Relaxed point defects in MgCd7Te8 (F-43m)

Each is one defect in a periodic cell, named by the atoms that it adds and removes. Nearby atoms may have rearranged, and its site needn't be the most stable one. Unless it was free, the lattice is the bulk crystal's, which may come from another functional.

One Te vacancy (Cd28Mg4Te31, charge -2), relaxed in r2SCAN+rVV10:
63
Lattice="0 13.0135 0 -13.0135 0 0 0 0 13.0135" pbc="T T T"
Cd -9.757 3.292 0.025
Cd -3.253 3.28 0.042
Te -11.409 1.613 1.607
Te -4.911 1.627 1.617
Te -8.109 4.985 1.592
Te -11.386 8.131 1.624
Te -4.912 8.11 1.622
Te -8.139 11.304 1.626
Te -1.612 11.344 1.561
Te -1.638 4.952 1.666
Cd -9.761 12.978 3.236
Cd -3.267 12.968 3.209
Cd -6.491 3.341 3.266
Cd -0.001 3.28 3.263
Cd -0.118 9.674 3.332
Cd -9.664 6.598 3.364
Cd -3.278 6.552 3.375
Cd -6.56 9.672 3.36
Te -8.162 1.671 4.848
Te -1.616 1.592 4.852
Te -11.438 4.976 4.896
Te -11.378 11.325 4.863
Te -4.937 11.45 4.858
Te -4.947 4.959 4.995
Te -7.903 7.958 5.149
Te -1.843 8.27 5.115
Mg -6.556 0.04 6.462
Cd -3.256 3.249 6.482
Cd -9.786 3.318 6.509
Mg -0.094 6.581 6.5
Cd -9.687 9.693 6.485
Cd -12.988 12.982 6.512
Cd -3.809 9.813 6.996
Cd -5.825 6.619 7.361
Te -11.366 1.63 8.139
Te -4.899 1.598 8.125
Te -8.091 4.902 8.102
Te -1.643 4.918 8.12
Te -11.402 8.106 8.122
Te -8.07 11.374 8.094
Te -1.632 11.404 8.127
Cd -5.776 9.663 8.928
Cd -3.839 6.478 9.299
Cd -9.763 12.913 9.746
Cd -3.232 0.001 9.816
Cd -6.562 3.223 9.785
Cd -13.01 3.303 9.753
Cd -9.642 6.566 9.787
Cd -0.107 9.673 9.768
Te -7.857 8.287 11.137
Te -1.874 7.968 11.175
Te -4.922 11.309 11.292
Te -8.178 1.569 11.42
Te -1.576 1.65 11.437
Te -4.923 4.85 11.433
Te -11.363 4.948 11.384
Te -11.432 11.315 11.392
Mg -6.531 6.588 12.911
Cd -0.091 6.58 12.939
Cd -9.662 9.642 12.883
Cd -3.278 9.698 12.934
Cd -6.494 12.919 12.998
Mg -12.996 12.98 13.004

One Te vacancy (Cd28Mg4Te31, charge -1, atomic moments summing to 0.5 μB), relaxed in r2SCAN+rVV10:
63
Lattice="0 13.0135 0 -13.0135 0 0 0 0 13.0135" pbc="T T T"
Cd -9.764 3.267 0.011
Cd -3.28 3.289 0.013
Te -11.411 1.61 1.612
Te -4.918 1.623 1.619
Te -8.111 4.956 1.595
Te -11.385 8.132 1.627
Te -4.905 8.111 1.619
Te -8.133 11.329 1.631
Te -1.621 11.361 1.566
Te -1.648 4.935 1.656
Cd -3.271 12.964 3.235
Cd -6.499 3.339 3.296
Cd -0.008 3.268 3.264
Cd -9.688 6.557 3.349
Cd -6.55 9.681 3.33
Cd -0.094 9.708 3.319
Cd -9.762 12.997 3.256
Cd -3.278 6.541 3.352
Te -1.631 1.6 4.87
Te -8.143 1.658 4.885
Te -11.441 4.953 4.912
Te -11.374 11.34 4.887
Te -4.935 11.407 4.902
Te -4.947 5.002 5.033
Te -7.922 7.984 5.117
Te -1.811 8.242 5.084
Mg -6.54 0.022 6.495
Cd -9.759 3.327 6.528
Cd -3.268 3.256 6.491
Mg -0.077 6.574 6.514
Cd -9.684 9.712 6.503
Cd -0.005 12.974 6.529
Cd -3.714 9.71 6.892
Cd -5.935 6.807 7.195
Te -11.367 1.627 8.147
Te -4.899 1.605 8.126
Te -8.041 4.963 8.089
Te -1.699 4.966 8.127
Te -11.391 8.107 8.123
Te -7.992 11.307 8.124
Te -1.677 11.361 8.135
Cd -5.861 9.433 9.045
Cd -3.773 6.606 9.366
Cd -0.028 3.309 9.744
Cd -9.725 12.901 9.732
Cd -3.252 -0.001 9.809
Cd -6.556 3.243 9.762
Cd -9.651 6.559 9.787
Cd -0.071 9.688 9.764
Te -1.838 8.002 11.196
Te -7.881 8.268 11.171
Te -4.927 11.248 11.232
Te -8.155 1.578 11.395
Te -1.603 1.645 11.42
Te -11.366 4.932 11.37
Te -4.928 4.906 11.381
Te -11.422 11.34 11.384
Mg -6.537 6.578 12.938
Cd -0.076 6.552 12.949
Cd -9.677 9.677 12.908
Cd -3.277 9.714 12.944
Cd -6.488 12.907 12.964
Mg -13.006 12.995 12.998

One interstitial Te atom (Cd28Mg4Te33, charge -2), relaxed in r2SCAN+rVV10:
65
Lattice="0 13.0135 0 -13.0135 0 0 0 0 13.0135" pbc="T T T"
Mg -0.039 0.048 0.045
Cd -3.243 3.213 0.057
Te -11.063 1.597 1.608
Te -5.238 1.633 1.63
Te -1.598 1.606 1.595
Te -8.102 4.997 1.593
Te -11.3 8.117 1.624
Te -4.994 8.116 1.602
Te -1.58 11.062 1.577
Te -8.132 11.295 1.619
Te -1.654 5.226 1.653
Cd -3.216 0.043 3.201
Cd -0.072 3.211 3.253
Cd -6.651 3.298 3.294
Cd -9.75 6.492 3.282
Cd -3.308 6.655 3.304
Cd -12.989 9.628 3.283
Cd -6.498 9.765 3.283
Cd -9.633 12.983 3.287
Te -11.415 4.875 4.869
Te -4.872 4.873 4.871
Te -8.13 8.141 4.903
Te -11.394 11.395 4.858
Te -4.858 11.43 4.858
Te -8.113 1.609 4.991
Te -1.604 8.114 4.991
Te -1.636 1.629 5.236
Cd -9.764 3.285 6.503
Mg -12.964 6.511 6.495
Cd -6.488 6.489 6.486
Cd -9.782 9.785 6.495
Cd -3.282 9.763 6.497
Mg -6.49 12.987 6.486
Cd -12.968 12.973 6.627
Cd -3.293 3.3 6.651
Te -11.292 1.625 8.133
Te -4.994 1.61 8.109
Te -8.133 4.914 8.132
Te -1.592 5 8.1
Te -11.373 8.118 8.114
Te -4.904 8.141 8.128
Te -1.62 11.294 8.13
Te -8.098 11.389 8.095
Cd -12.997 3.282 9.637
Cd -3.291 12.983 9.628
Cd -6.504 3.284 9.762
Cd -9.789 6.488 9.787
Cd -3.283 6.493 9.75
Cd -12.978 9.753 9.772
Cd -6.499 9.783 9.778
Cd -9.756 12.963 9.758
Te -1.608 1.594 11.06
Te -8.132 1.625 11.294
Te -1.623 8.116 11.3
Te -11.398 4.856 11.395
Te -4.872 4.875 11.413
Te -8.115 8.115 11.371
Te -11.42 11.42 11.419
Te -4.86 11.393 11.389
Cd -9.639 3.282 12.995
Mg -6.497 6.51 12.966
Cd -12.986 6.592 12.987
Cd -3.284 9.628 12.984
Cd -9.772 9.752 12.976
Cd -6.624 12.969 12.968

One interstitial Te atom (Cd28Mg4Te33, charge -1, atomic moments summing to 0.6 μB), relaxed in r2SCAN+rVV10:
65
Lattice="0 13.0135 0 -13.0135 0 0 0 0 13.0135" pbc="T T T"
Cd -9.713 3.273 0.006
Cd -3.266 3.328 0.037
Mg -0.041 12.974 0.036
Te -5.109 1.628 1.598
Te -1.561 1.598 1.562
Te -8.1 4.942 1.592
Te -11.289 8.116 1.626
Te -5.011 8.114 1.605
Te -1.577 11.02 1.576
Te -8.129 11.352 1.616
Te -11.164 1.587 1.663
Te -1.656 5.224 1.654
Cd -3.179 12.955 3.181
Cd -6.58 3.285 3.274
Cd -0.046 3.33 3.272
Cd -9.719 6.489 3.27
Cd -3.316 6.678 3.313
Cd -12.973 9.604 3.304
Cd -6.516 9.782 3.276
Cd -9.657 12.98 3.322
Te -11.378 4.904 4.902
Te -4.867 4.887 4.867
Te -8.125 8.144 4.9
Te -11.388 11.373 4.871
Te -4.865 11.424 4.865
Te -8.092 1.621 4.96
Te -1.606 8.112 5.007
Te -1.602 1.629 5.118
Cd -9.756 3.256 6.518
Mg -12.974 6.505 6.522
Cd -6.496 6.491 6.494
Cd -9.768 9.772 6.514
Cd -3.277 9.779 6.514
Mg -6.488 12.995 6.485
Cd -3.278 3.285 6.585
Cd -12.955 12.983 6.589
Te -4.969 1.623 8.092
Te -8.137 4.906 8.134
Te -1.593 4.945 8.099
Te -11.379 8.119 8.123
Te -4.902 8.143 8.122
Te -1.619 11.348 8.127
Te -8.096 11.401 8.095
Te -11.333 1.632 8.156
Cd -3.324 12.981 9.649
Cd -0.007 3.273 9.706
Cd -3.271 6.49 9.718
Cd -6.524 3.258 9.757
Cd -9.787 6.49 9.785
Cd -12.989 9.766 9.755
Cd -6.515 9.771 9.766
Cd -9.753 12.972 9.753
Te -1.663 1.587 11.155
Te -8.159 1.631 11.337
Te -1.627 8.116 11.288
Te -11.409 4.867 11.405
Te -4.903 4.904 11.377
Te -8.124 8.119 11.378
Te -11.407 11.41 11.406
Te -4.87 11.372 11.383
Mg -6.524 6.504 12.972
Cd -12.982 6.615 12.982
Cd -3.305 9.603 12.971
Cd -9.756 9.767 12.987
Cd -6.584 12.982 12.952

Te in place of one Mg atom (Cd28Mg3Te33, charge +2), loosely relaxed in r2SCAN+rVV10:
64
Lattice="0 13.0135 0 -13.0135 0 0 0 0 13.0135" pbc="T T T"
Cd -3.347 3.344 0.069
Cd -9.668 9.668 0.068
Te -4.91 1.635 1.621
Te -8.098 4.914 1.606
Te -1.628 4.905 1.623
Te -11.375 8.103 1.622
Te -4.885 8.127 1.613
Te -8.107 11.386 1.623
Te -1.661 11.348 1.666
Te -11.295 1.721 1.767
Cd -3.331 0.09 3.325
Cd -6.522 3.274 3.268
Cd -0.084 3.336 3.342
Cd -9.74 6.488 3.268
Cd -3.269 6.513 3.267
Cd -12.914 9.685 3.328
Cd -6.503 9.741 3.265
Cd -9.67 12.941 3.338
Te -8.104 1.632 4.909
Te -1.627 1.628 4.912
Te -11.382 4.903 4.905
Te -4.881 4.886 4.88
Te -8.128 8.13 4.879
Te -1.616 8.123 4.888
Te -11.374 11.391 4.909
Te -4.89 11.388 4.889
Cd -13.007 0 6.519
Mg -6.492 0.008 6.491
Cd -9.754 3.259 6.511
Cd -3.269 3.275 6.523
Mg -13.002 6.513 6.49
Cd -6.508 6.506 6.506
Cd -9.735 9.744 6.521
Cd -3.264 9.744 6.503
Te -11.384 1.626 8.129
Te -4.91 1.632 8.103
Te -8.128 4.883 8.123
Te -1.604 4.912 8.098
Te -11.375 8.095 8.097
Te -4.88 8.132 8.126
Te -8.094 11.403 8.095
Te -1.62 11.382 8.11
Cd -9.701 0.036 9.701
Cd -12.969 3.307 9.705
Cd -6.518 3.258 9.749
Cd -9.749 6.494 9.75
Cd -3.267 6.488 9.735
Cd -6.519 9.743 9.738
Cd -0.064 9.66 9.668
Cd -3.337 12.94 9.668
Te -1.77 1.723 11.292
Te -11.287 11.234 11.286
Te -8.13 1.625 11.385
Te -11.386 4.884 11.386
Te -4.913 4.908 11.376
Te -8.103 8.1 11.377
Te -1.622 8.1 11.375
Te -4.907 11.391 11.374
Cd -3.32 9.691 12.914
Te -12.992 0.015 12.991
Cd -6.516 0.002 13.007
Cd -9.703 3.31 12.969
Cd -13.009 6.496 13.012
Mg -6.493 6.519 13.003

Te in place of one Mg atom (Cd28Mg3Te33, charge +1, atomic moments summing to 0.6 μB), loosely relaxed in r2SCAN+rVV10:
64
Lattice="0 13.0135 0 -13.0135 0 0 0 0 13.0135" pbc="T T T"
Cd -9.694 3.316 0.026
Cd -3.231 9.775 0.028
Cd -3.385 3.314 0.11
Cd -9.701 9.632 0.103
Te -1.539 11.46 1.537
Te -8.056 4.948 1.611
Te -1.637 4.885 1.635
Te -4.877 8.135 1.615
Te -8.124 11.373 1.631
Te -4.919 1.591 1.666
Te -11.413 8.088 1.663
Te -11.252 1.77 1.846
Cd -0.03 9.777 3.23
Cd -3.227 12.965 3.225
Cd -6.53 3.259 3.276
Cd -9.745 6.475 3.273
Cd -3.27 6.516 3.27
Cd -6.497 9.74 3.27
Cd -0.108 3.316 3.382
Cd -9.698 12.912 3.363
Te -8.121 1.624 4.921
Te -1.666 1.591 4.915
Te -11.385 4.893 4.923
Te -4.884 4.88 4.884
Te -8.133 8.129 4.882
Te -1.615 8.135 4.876
Te -11.41 11.351 4.91
Te -4.877 11.391 4.876
Mg -6.468 0.015 6.467
Cd -9.775 3.234 6.544
Cd -3.275 3.258 6.528
Mg -12.995 6.545 6.47
Cd -6.51 6.503 6.51
Cd -9.749 9.742 6.528
Cd -3.27 9.74 6.496
Cd -13.009 13.012 6.521
Te -4.921 1.625 8.118
Te -8.133 4.877 8.132
Te -1.611 4.948 8.055
Te -11.384 8.094 8.117
Te -4.884 8.129 8.133
Te -8.06 11.401 8.059
Te -1.632 11.374 8.122
Te -11.402 1.609 8.169
Cd -0.028 3.317 9.696
Cd -3.275 6.474 9.743
Cd -0.103 9.635 9.699
Cd -6.527 9.744 9.748
Cd -3.364 12.914 9.696
Cd -9.698 12.979 9.697
Cd -6.544 3.234 9.774
Cd -9.772 6.472 9.772
Te -11.25 11.161 11.25
Te -1.849 1.771 11.253
Te -8.169 1.607 11.4
Te -11.398 4.845 11.399
Te -4.924 4.892 11.385
Te -8.116 8.094 11.382
Te -1.664 8.088 11.409
Te -4.909 11.352 11.409
Te -12.591 0.423 12.59
Mg -6.47 6.545 12.995
Cd 0.001 6.484 13.01
Cd -6.522 13.01 13.008

Mg in place of one Te atom (Cd28Mg5Te31, charge +2), loosely relaxed in r2SCAN+rVV10:
64
Lattice="0 13.0135 0 -13.0135 0 0 0 0 13.0135" pbc="T T T"
Cd -3.223 9.792 0.008
Cd -9.77 3.243 0.054
Cd -3.16 3.187 0.062
Mg -6.521 6.493 0.093
Cd -9.828 9.853 0.063
Te -11.41 1.6 1.623
Te -4.925 1.65 1.601
Te -8.123 4.891 1.65
Te -1.633 4.92 1.63
Te -11.364 8.087 1.603
Te -4.873 8.139 1.583
Te -8.091 11.378 1.629
Te -1.587 11.426 1.595
Cd -9.74 0.007 3.245
Cd -3.258 0.026 3.212
Cd -13.004 3.271 3.244
Cd -3.311 6.509 3.247
Cd -6.504 9.702 3.247
Cd -12.985 9.755 3.212
Cd -6.496 3.298 3.315
Cd -9.715 6.517 3.316
Te -8.084 1.602 4.903
Te -1.622 1.638 4.867
Te -11.412 4.93 4.905
Te -1.6 8.078 4.866
Te -11.375 11.394 4.868
Te -4.935 11.412 4.869
Te -4.891 4.966 4.975
Te -8.049 8.125 4.973
Cd -2.943 10.07 6.2
Cd -9.826 3.188 6.405
Cd -12.982 0.032 6.507
Mg -6.483 0.015 6.534
Cd -3.214 3.276 6.499
Mg -13 6.531 6.534
Cd -9.739 9.799 6.5
Cd -6.239 6.779 6.69
Te -4.871 1.647 8.094
Te -8.088 4.926 8.13
Te -1.678 5.009 8.12
Te -11.365 8.138 8.095
Te -8.006 11.334 8.117
Te -11.362 1.648 8.169
Te -1.602 11.412 8.186
Cd -3.432 6.762 9.492
Cd -6.249 9.579 9.488
Mg -6.389 6.622 9.627
Cd -0.069 3.298 9.728
Cd -9.714 12.942 9.728
Cd -3.313 0.013 9.764
Cd -6.543 3.118 9.794
Cd -9.894 6.469 9.798
Cd -12.999 9.7 9.762
Te -1.722 8.128 11.3
Te -4.887 11.291 11.3
Te -8.173 1.585 11.423
Te -1.618 1.604 11.359
Te -11.431 4.838 11.426
Te -4.901 4.936 11.359
Te -8.076 8.114 11.361
Te -11.41 11.394 11.359
Mg -12.998 0.015 12.982
Cd -0.06 6.536 12.961
Cd -6.48 12.954 12.96

Mg in place of one Te atom (Cd28Mg5Te31, charge +4), relaxed in r2SCAN+rVV10:
64
Lattice="0 13.0135 0 -13.0135 0 0 0 0 13.0135" pbc="T T T"
Cd -9.778 3.236 0.071
Cd -3.21 9.804 0.092
Cd -3.033 3.082 0.167
Mg -6.472 6.54 0.197
Cd -9.929 9.979 0.167
Te -11.41 1.603 1.619
Te -4.884 1.646 1.611
Te -8.116 4.897 1.617
Te -1.589 4.949 1.607
Te -11.367 8.129 1.612
Te -4.846 8.167 1.628
Te -8.064 11.424 1.607
Te -1.551 11.462 1.587
Cd -9.732 0.023 3.226
Cd -3.214 0.031 3.21
Cd -12.99 3.281 3.226
Cd -6.481 3.279 3.226
Cd -9.735 6.531 3.227
Cd -3.229 6.554 3.222
Cd -12.982 9.799 3.21
Cd -6.459 9.784 3.222
Te -1.589 1.644 4.843
Te -4.78 4.864 4.843
Te -1.551 8.108 4.845
Te -8.15 8.233 4.843
Te -11.368 11.425 4.843
Te -4.904 11.462 4.845
Te -8.054 1.618 4.854
Te -11.394 4.958 4.855
Cd -6.886 6.128 6.008
Cd -2.844 10.168 6.095
Cd -9.939 3.072 6.257
Cd -12.978 0.036 6.473
Mg -6.465 0.039 6.484
Cd -3.211 3.197 6.489
Mg -12.974 6.547 6.484
Cd -9.816 9.802 6.49
Te -1.572 4.896 8.028
Te -8.118 11.442 8.028
Te -11.368 1.645 8.132
Te -4.853 1.605 8.073
Te -8.173 4.84 8.145
Te -11.408 8.16 8.073
Te -1.57 11.443 8.156
Cd -9.737 0.021 9.714
Cd -3.24 0.046 9.727
Cd -12.993 3.276 9.714
Cd -12.966 9.775 9.727
Cd -6.508 3.011 9.751
Cd -10.002 6.505 9.752
Mg -6.727 6.285 9.918
Cd -2.767 6.128 10.14
Cd -6.886 10.246 10.139
Te -1.572 1.627 11.333
Te -11.384 11.441 11.334
Te -8.174 1.61 11.426
Te -11.404 4.839 11.427
Te -4.936 4.878 11.416
Te -8.135 8.077 11.415
Te -1.596 8.234 11.402
Te -4.78 11.417 11.402
Mg -12.978 0.035 12.965
Cd -6.46 0.027 12.987
Cd -12.986 6.554 12.987

Mg in place of one Te atom (Cd28Mg5Te31, charge -2), loosely relaxed in r2SCAN+rVV10:
64
Lattice="0 13.0135 0 -13.0135 0 0 0 0 13.0135" pbc="T T T"
Cd -9.755 3.256 0.021
Cd 0 6.558 0.042
Cd -6.449 13.008 0.038
Mg -0.027 12.986 0.018
Te -8.061 4.949 1.532
Te -11.413 1.599 1.6
Te -4.901 8.112 1.63
Te -1.657 11.356 1.58
Te -4.847 1.664 1.658
Te -1.66 4.934 1.657
Te -11.348 8.166 1.658
Te -8.077 11.354 1.657
Cd -0.055 3.227 3.243
Cd -9.781 12.96 3.242
Cd -6.491 3.336 3.257
Cd -9.679 6.513 3.253
Cd -0.17 9.637 3.307
Cd -3.376 12.844 3.307
Cd -3.22 6.587 3.377
Cd -6.422 9.794 3.378
Te -8.137 1.643 4.806
Te -1.673 1.552 4.827
Te -11.37 4.87 4.806
Te -11.466 11.347 4.823
Te -4.936 4.96 4.961
Te -8.063 8.083 4.954
Te -1.772 8.226 5.126
Te -4.78 11.239 5.127
Mg -6.47 0.037 6.372
Mg -12.973 6.538 6.372
Cd -9.902 3.107 6.489
Cd -3.297 3.209 6.464
Cd -9.813 9.721 6.46
Cd -0.101 12.916 6.518
Cd -6.442 6.589 6.855
Cd -3.756 9.261 7.694
Te -1.389 4.713 7.927
Te -8.306 11.628 7.922
Te -4.906 1.592 8.136
Te -8.291 4.722 8.09
Te -11.42 8.107 8.136
Te -11.49 1.525 8.164
Te -1.687 11.323 8.167
Cd -2.902 6.875 8.85
Cd -6.155 10.095 8.837
Mg -5.653 7.354 9.349
Cd -9.777 0.037 9.846
Cd -12.978 3.238 9.845
Cd -6.485 3.324 9.762
Cd -9.688 6.528 9.763
Cd -0.023 9.776 9.826
Cd -3.238 12.986 9.824
Te -4.772 5.101 11.179
Te -7.91 8.242 11.179
Te -4.972 11.356 11.344
Te -8.08 1.651 11.42
Te -11.36 4.931 11.42
Te -1.65 8.043 11.352
Te -1.637 1.651 11.467
Te -11.36 11.376 11.469
Mg -6.463 6.55 12.914
Cd -3.291 9.724 12.938
Cd -3.326 3.372 12.991
Cd -9.639 9.687 12.994

Mg in place of one Te atom (Cd28Mg5Te31, charge -4), relaxed in r2SCAN+rVV10:
64
Lattice="0 13.0135 0 -13.0135 0 0 0 0 13.0135" pbc="T T T"
Cd -3.259 3.306 0.021
Cd -9.715 9.759 0.02
Mg -6.615 6.4 0.092
Cd -3.242 9.775 0.086
Cd -10.923 2.072 0.558
Te -8.273 4.744 1.531
Te -1.478 11.536 1.452
Te -4.912 1.645 1.622
Te -11.376 8.107 1.622
Te -4.942 8.075 1.576
Te -1.65 4.933 1.66
Te -8.09 11.37 1.662
Mg -12.336 0.661 2.606
Cd -9.512 0.83 2.645
Cd -12.192 3.493 2.62
Cd -3.118 0.104 3.205
Cd -12.918 9.894 3.21
Cd -6.526 3.403 3.253
Cd -9.62 6.489 3.252
Cd -3.258 6.56 3.253
Cd -6.457 9.762 3.25
Te -1.363 1.807 4.63
Te -11.21 11.641 4.641
Te -1.551 8.212 4.836
Te -4.8 11.469 4.83
Te -4.806 4.909 4.939
Te -8.108 8.208 4.934
Te -7.985 1.691 4.996
Te -11.334 5.022 4.984
Cd -12.969 0.049 6.36
Cd -3.122 3.117 6.44
Cd -9.893 9.884 6.447
Mg -6.423 0.019 6.511
Cd -9.714 3.309 6.541
Cd -6.531 6.486 6.53
Mg -12.995 6.587 6.508
Cd -3.231 9.788 6.482
Te -11.381 1.639 8.137
Te -4.896 1.678 8.121
Te -1.592 4.927 8.079
Te -11.336 8.11 8.122
Te -4.859 8.16 8.128
Te -8.088 11.426 8.079
Te -1.573 11.446 8.064
Te -8.111 4.904 8.248
Cd -0.016 9.705 9.689
Cd -3.306 13.003 9.697
Cd -9.662 0.053 9.805
Cd -12.964 3.357 9.808
Cd -3.269 6.458 9.772
Cd -6.557 9.751 9.776
Cd -6.641 3.065 9.903
Cd -9.942 6.372 9.907
Te -1.711 1.665 11.287
Te -11.354 11.3 11.279
Te -4.961 4.885 11.398
Te -8.129 8.057 11.401
Te -1.643 8.136 11.375
Te -4.881 11.379 11.379
Te -8.387 1.737 11.644
Te -11.279 4.632 11.643
Mg -12.809 0.202 12.731
Cd -13.002 6.426 12.946
Cd -6.593 0.016 12.95

Mg in place of one Te atom (Cd28Mg5Te31, charge +3, atomic moments summing to 0.3 μB), relaxed in r2SCAN+rVV10:
64
Lattice="0 13.0135 0 -13.0135 0 0 0 0 13.0135" pbc="T T T"
Cd -9.781 3.231 0.053
Cd -3.124 3.159 0.098
Mg -6.509 6.504 0.145
Cd -3.219 9.794 0.067
Cd -9.854 9.889 0.098
Te -11.412 1.6 1.622
Te -4.901 1.65 1.605
Te -8.132 4.881 1.632
Te -1.611 4.927 1.622
Te -11.363 8.113 1.605
Te -4.87 8.143 1.602
Te -8.087 11.402 1.622
Te -1.565 11.448 1.589
Cd -9.74 0.02 3.239
Cd -3.226 0.042 3.198
Cd -12.993 3.273 3.239
Cd -3.257 6.543 3.228
Cd -12.971 9.787 3.198
Cd -6.47 9.756 3.228
Cd -6.498 3.275 3.26
Cd -9.739 6.515 3.26
Te -1.554 8.104 4.84
Te -4.909 11.459 4.84
Te -8.074 1.612 4.883
Te -1.6 1.638 4.854
Te -11.401 4.939 4.883
Te -4.819 4.889 4.878
Te -8.125 8.195 4.877
Te -11.374 11.413 4.854
Cd -2.844 10.169 6.098
Cd -6.695 6.319 6.286
Cd -9.861 3.152 6.356
Cd -12.964 0.049 6.485
Mg -6.468 0.032 6.501
Cd -3.223 3.216 6.492
Mg -12.981 6.546 6.501
Cd -9.797 9.79 6.494
Te -4.874 1.624 8.092
Te -11.361 1.652 8.149
Te -1.604 4.919 8.051
Te -11.389 8.139 8.093
Te -8.093 11.41 8.052
Te -8.161 4.852 8.193
Te -1.568 11.446 8.16
Mg -6.373 6.642 9.586
Cd -3.262 0.04 9.734
Cd -0.019 3.273 9.728
Cd -12.974 9.752 9.734
Cd -9.74 12.994 9.729
Cd -6.53 3.076 9.779
Cd -9.937 6.483 9.78
Cd -3.022 6.297 9.96
Cd -6.713 9.988 9.958
Te -8.174 1.588 11.426
Te -1.602 1.622 11.359
Te -11.425 4.838 11.426
Te -4.971 4.88 11.416
Te -8.133 8.042 11.416
Te -1.631 8.2 11.375
Te -11.392 11.412 11.359
Te -4.813 11.382 11.375
Mg -12.987 0.027 12.973
Cd -0.01 6.537 12.989
Cd -6.476 13.003 12.989

Mg in place of one Te atom (Cd28Mg5Te31, charge -1, atomic moments summing to 0.5 μB), relaxed in r2SCAN+rVV10:
64
Lattice="0 13.0135 0 -13.0135 0 0 0 0 13.0135" pbc="T T T"
Cd -9.76 3.209 0.005
Cd -3.301 3.233 0.047
Mg -6.508 6.505 0.034
Cd -9.726 9.728 0.052
Te -11.413 1.615 1.641
Te -8.113 4.87 1.607
Te -11.457 8.133 1.595
Te -4.865 8.152 1.599
Te -8.061 11.377 1.632
Te -1.609 11.463 1.611
Te -4.933 1.614 1.654
Te -1.7 4.92 1.67
Cd -9.822 6.469 3.187
Cd -9.733 12.992 3.241
Cd -6.494 3.309 3.334
Cd -0.038 3.272 3.264
Cd -3.311 6.568 3.349
Cd -6.419 9.778 3.317
Cd -0.048 9.784 3.28
Cd -3.288 13.004 3.314
Te -8.237 8.167 4.773
Te -8.08 1.574 4.916
Te -1.679 1.704 4.928
Te -11.399 4.882 4.915
Te -11.393 11.422 4.895
Te -5.001 5.037 5.034
Te -1.613 8.158 4.965
Te -4.772 11.323 5.009
Cd -12.997 0.088 6.514
Cd -9.828 3.129 6.479
Mg -13.007 6.512 6.53
Cd -9.711 9.835 6.545
Mg -6.466 12.948 6.53
Cd -3.285 3.38 6.583
Cd -6.685 6.753 6.671
Cd -3.22 9.585 6.897
Te -4.862 1.604 8.132
Te -11.372 8.142 8.127
Cd -5.686 8.999 8.075
Te -11.365 1.611 8.245
Te -8.217 4.791 8.214
Te -1.73 5.111 8.187
Te -7.861 11.196 8.171
Te -1.522 11.487 8.188
Cd -3.36 7.488 9.106
Mg -6.35 6.669 9.593
Cd -0.122 3.337 9.728
Cd -9.577 12.882 9.71
Cd -12.957 9.8 9.814
Cd -6.421 3.203 9.855
Cd -9.819 6.545 9.879
Cd -3.31 12.933 9.864
Te -5.022 11.161 11.17
Te -4.792 5.041 11.321
Te -7.997 8.165 11.336
Te -8.092 1.582 11.418
Te -1.641 1.637 11.414
Te -11.439 4.851 11.426
Te -1.662 8.195 11.36
Te -11.3 11.427 11.433
Cd -6.376 12.878 12.914
Mg -12.995 0.022 12.992
Cd -0.106 6.505 12.977
Cd -3.293 9.89 12.959

Mg in place of one Te atom (Cd28Mg5Te31, charge -3, atomic moments summing to 0.5 μB), relaxed in r2SCAN+rVV10:
64
Lattice="0 13.0135 0 -13.0135 0 0 0 0 13.0135" pbc="T T T"
Cd -9.761 3.251 0.009
Mg -0.029 12.984 0.03
Cd -6.481 0.036 0.052
Cd -12.975 6.531 0.053
Te -8.069 4.944 1.525
Te -11.41 1.603 1.612
Te -1.643 4.895 1.632
Te -4.903 8.111 1.629
Te -8.119 11.37 1.631
Te -1.649 11.366 1.618
Te -4.844 1.653 1.675
Te -11.36 8.171 1.674
Cd -6.515 3.309 3.249
Cd -9.703 6.5 3.248
Cd -0.054 3.223 3.275
Cd -3.209 6.546 3.344
Cd -0.173 9.615 3.335
Cd -6.467 9.806 3.344
Cd -3.399 12.841 3.336
Cd -9.791 12.958 3.274
Te -8.149 1.642 4.841
Te -11.37 4.866 4.841
Te -1.659 1.528 4.855
Te -4.923 4.92 4.91
Te -8.093 8.092 4.909
Te -11.485 11.354 4.855
Te -1.806 8.203 5.119
Te -4.81 11.208 5.119
Mg -6.48 0.017 6.39
Mg -12.996 6.534 6.39
Cd -3.29 3.212 6.46
Cd -9.802 9.723 6.46
Cd -9.83 3.183 6.57
Cd -0.136 12.877 6.605
Cd -6.19 6.825 6.77
Cd -3.975 9.037 7.445
Te -1.425 4.738 7.967
Te -8.139 4.874 7.999
Te -8.276 11.588 7.966
Te -11.469 1.544 8.148
Te -4.904 1.587 8.135
Te -11.426 8.11 8.136
Te -1.794 11.219 8.101
Cd -2.892 6.949 8.961
Cd -6.066 10.116 8.957
Mg -5.633 7.375 9.383
Cd -6.496 3.356 9.726
Cd -9.656 6.517 9.727
Cd -9.793 0.027 9.832
Cd -12.987 3.22 9.832
Cd -0.053 9.81 9.794
Cd -3.205 12.961 9.793
Te -4.768 5.091 11.185
Te -7.919 8.245 11.184
Te -8.089 1.669 11.383
Te -11.344 4.922 11.384
Te -1.596 8.074 11.408
Te -4.941 11.415 11.406
Te -1.631 1.631 11.465
Te -11.381 11.382 11.465
Mg -6.462 6.55 12.9
Cd -3.365 3.35 12.974
Cd -9.662 9.646 12.971
Cd -3.279 9.735 12.964
